Relaxed structures from a DFT study of Al (Fm-3m); in compression along [111]

They can include metastable forms, forms that only their symmetry keeps from distorting, and reference structures, such as a clean host or a free molecule. Many lattices were held, and may come from another functional.

The crystal (Al), relaxed in r2SCAN with its compressive strain held at 0.8% and its other strains free:
{"group": "R-3m", "cell": {"a": 2.827, "c": 6.852}, "sites": [["Al", "3a", 0, 0, 0]]}

The crystal (Al), relaxed in r2SCAN with its compressive strain held at 2% and its other strains free:
{"group": "R-3m", "cell": {"a": 2.837, "c": 6.769}, "sites": [["Al", "3a", 0, 0, 0]]}

The crystal (Al), relaxed in r2SCAN with its compressive strain held at 4% and its other strains free:
{"group": "R-3m", "cell": {"a": 2.857, "c": 6.631}, "sites": [["Al", "3a", 0, 0, 0]]}

The crystal (Al), relaxed in r2SCAN with its compressive strain held at 6% and its other strains free:
{"group": "R-3m", "cell": {"a": 2.881, "c": 6.493}, "sites": [["Al", "3a", 0, 0, 0]]}

The crystal (Al), relaxed in r2SCAN with its compressive strain held at 8% and its other strains free:
{"group": "R-3m", "cell": {"a": 2.906, "c": 6.355}, "sites": [["Al", "3a", 0, 0, 0]]}

The crystal (Al), relaxed in r2SCAN with its compressive strain held at 10% and its other strains free:
{"group": "R-3m", "cell": {"a": 2.939, "c": 6.217}, "sites": [["Al", "3a", 0, 0, 0]]}

The crystal (Al), relaxed in r2SCAN with its compressive strain held at 12% and its other strains free:
{"group": "R-3m", "cell": {"a": 2.98, "c": 6.079}, "sites": [["Al", "3a", 0, 0, 0]]}

The crystal (Al), relaxed in r2SCAN with its compressive strain held at 16% and its other strains free:
{"group": "R-3m", "cell": {"a": 3.107, "c": 5.802}, "sites": [["Al", "3a", 0, 0, 0]]}

The crystal (Al), relaxed in r2SCAN with its compressive strain held at 15% and its other strains free:
{"group": "R-3m", "cell": {"a": 3.068, "c": 5.872}, "sites": [["Al", "3a", 0, 0, 0]]}

The crystal (Al), relaxed in r2SCAN with its compressive strain held at 14% and its other strains free:
{"group": "R-3m", "cell": {"a": 3.033, "c": 5.941}, "sites": [["Al", "3a", 0, 0, 0]]}

The crystal (Al), relaxed in PBEsol with its compressive strain held at 0.8% and its other strains free:
{"group": "R-3m", "cell": {"a": 2.847, "c": 6.9}, "sites": [["Al", "3a", 0, 0, 0]]}

The crystal (Al), relaxed in PBEsol with its compressive strain held at 2% and its other strains free:
{"group": "R-3m", "cell": {"a": 2.858, "c": 6.817}, "sites": [["Al", "3a", 0, 0, 0]]}

The crystal (Al), relaxed in PBEsol with its compressive strain held at 4% and its other strains free:
{"group": "R-3m", "cell": {"a": 2.88, "c": 6.677}, "sites": [["Al", "3a", 0, 0, 0]]}

The crystal (Al), relaxed in PBEsol with its compressive strain held at 6% and its other strains free:
{"group": "R-3m", "cell": {"a": 2.905, "c": 6.538}, "sites": [["Al", "3a", 0, 0, 0]]}

The crystal (Al), relaxed in PBEsol with its compressive strain held at 8% and its other strains free:
{"group": "R-3m", "cell": {"a": 2.933, "c": 6.399}, "sites": [["Al", "3a", 0, 0, 0]]}

The crystal (Al), relaxed in PBEsol with its compressive strain held at 10% and its other strains free:
{"group": "R-3m", "cell": {"a": 2.969, "c": 6.26}, "sites": [["Al", "3a", 0, 0, 0]]}

The crystal (Al), relaxed in PBEsol with its compressive strain held at 12% and its other strains free:
{"group": "R-3m", "cell": {"a": 3.013, "c": 6.121}, "sites": [["Al", "3a", 0, 0, 0]]}

The crystal (Al), relaxed in PBEsol with its compressive strain held at 16% and its other strains free:
{"group": "R-3m", "cell": {"a": 3.14, "c": 5.843}, "sites": [["Al", "3a", 0, 0, 0]]}

The crystal (Al), relaxed in PBEsol with its compressive strain held at 15% and its other strains free:
{"group": "R-3m", "cell": {"a": 3.1, "c": 5.912}, "sites": [["Al", "3a", 0, 0, 0]]}

The crystal (Al), relaxed in PBEsol with its compressive strain held at 14% and its other strains free:
{"group": "R-3m", "cell": {"a": 3.068, "c": 5.982}, "sites": [["Al", "3a", 0, 0, 0]]}

The crystal (Al), relaxed in RPBE with its compressive strain held at 0.8% and its other strains free:
{"group": "R-3m", "cell": {"a": 2.88, "c": 6.979}, "sites": [["Al", "3a", 0, 0, 0]]}

The crystal (Al), relaxed in RPBE with its compressive strain held at 2% and its other strains free:
{"group": "R-3m", "cell": {"a": 2.892, "c": 6.895}, "sites": [["Al", "3a", 0, 0, 0]]}

The crystal (Al), relaxed in RPBE with its compressive strain held at 4% and its other strains free:
{"group": "R-3m", "cell": {"a": 2.914, "c": 6.754}, "sites": [["Al", "3a", 0, 0, 0]]}

The crystal (Al), relaxed in RPBE with its compressive strain held at 6% and its other strains free:
{"group": "R-3m", "cell": {"a": 2.94, "c": 6.614}, "sites": [["Al", "3a", 0, 0, 0]]}

The crystal (Al), relaxed in RPBE with its compressive strain held at 8% and its other strains free:
{"group": "R-3m", "cell": {"a": 2.97, "c": 6.473}, "sites": [["Al", "3a", 0, 0, 0]]}

The crystal (Al), relaxed in RPBE with its compressive strain held at 10% and its other strains free:
{"group": "R-3m", "cell": {"a": 3.008, "c": 6.332}, "sites": [["Al", "3a", 0, 0, 0]]}

The crystal (Al), relaxed in RPBE with its compressive strain held at 12% and its other strains free:
{"group": "R-3m", "cell": {"a": 3.052, "c": 6.191}, "sites": [["Al", "3a", 0, 0, 0]]}

The crystal (Al), relaxed in RPBE with its compressive strain held at 16% and its other strains free:
{"group": "R-3m", "cell": {"a": 3.185, "c": 5.91}, "sites": [["Al", "3a", 0, 0, 0]]}

The crystal (Al), relaxed in RPBE with its compressive strain held at 15% and its other strains free:
{"group": "R-3m", "cell": {"a": 3.147, "c": 5.98}, "sites": [["Al", "3a", 0, 0, 0]]}

The crystal (Al), relaxed in RPBE with its compressive strain held at 14% and its other strains free:
{"group": "R-3m", "cell": {"a": 3.112, "c": 6.051}, "sites": [["Al", "3a", 0, 0, 0]]}

The crystal (Al), relaxed in RPBE with its compressive strain held at 13% and its other strains free:
{"group": "R-3m", "cell": {"a": 3.08, "c": 6.121}, "sites": [["Al", "3a", 0, 0, 0]]}
